Relaxed surfaces of CoVO4 (Cmcm)

Miller indices refer to the conventional cell with roughly a = 5.5 Å, b = 8.2 Å, c = 5.8 Å. A slab's termination, or an adsorbate's site, needn't be the most stable one. Unless it was free, the lattice is the bulk crystal's, which may come from another functional.

A (011) slab (8 Co, 32 O and 8 V atoms, net moment 12 μB), relaxed in r2SCAN+U with the first 16 atoms held:
48
Lattice="5.4507 0 0 0 9.9625 0 0 0 23.9295" pbc="T T F"
O 5.442 1.404 5.78
O 0 6.476 6.022
O 1.394 8.999 6.166
O 4.041 8.992 6.167
V 5.445 8.143 6.659
Co 5.443 5.174 7.207
Co 2.719 9.781 7.15
V 5.445 1.703 7.322
O 5.449 3.418 7.473
O 1.488 0.966 8.062
O 3.955 0.964 8.063
O 5.445 8.039 8.322
O 2.718 3.318 8.445
O 1.267 5.758 8.543
O 4.165 5.76 8.539
O 2.717 8.283 8.509
V 2.718 4.862 9.054
Co 2.721 1.67 9.395
Co 5.446 6.692 9.624
V 2.72 8.425 10.123
O 2.717 0.097 10.408
O 1.474 2.362 10.67
O 3.97 2.362 10.671
O 2.721 4.746 10.692
O 5.443 5.205 10.742
O 1.244 7.59 10.765
O 4.198 7.591 10.763
O 5.445 9.855 11.022
V 5.447 1.527 11.31
Co 2.721 3.26 11.811
Co 5.442 8.283 12.039
V 5.443 5.091 12.38
O 5.442 1.669 12.923
O 1.443 4.196 12.892
O 3.995 4.194 12.897
O 5.439 6.635 12.988
O 2.715 1.914 13.113
O 1.223 8.987 13.372
O 4.207 8.994 13.368
O 2.715 6.539 13.96
V 2.718 8.253 14.11
Co 2.716 4.783 14.228
Co 5.442 0.174 14.283
V 2.716 1.812 14.776
O 1.317 0.956 15.267
O 4.122 0.964 15.267
O 2.711 3.479 15.412
O 2.72 8.552 15.653
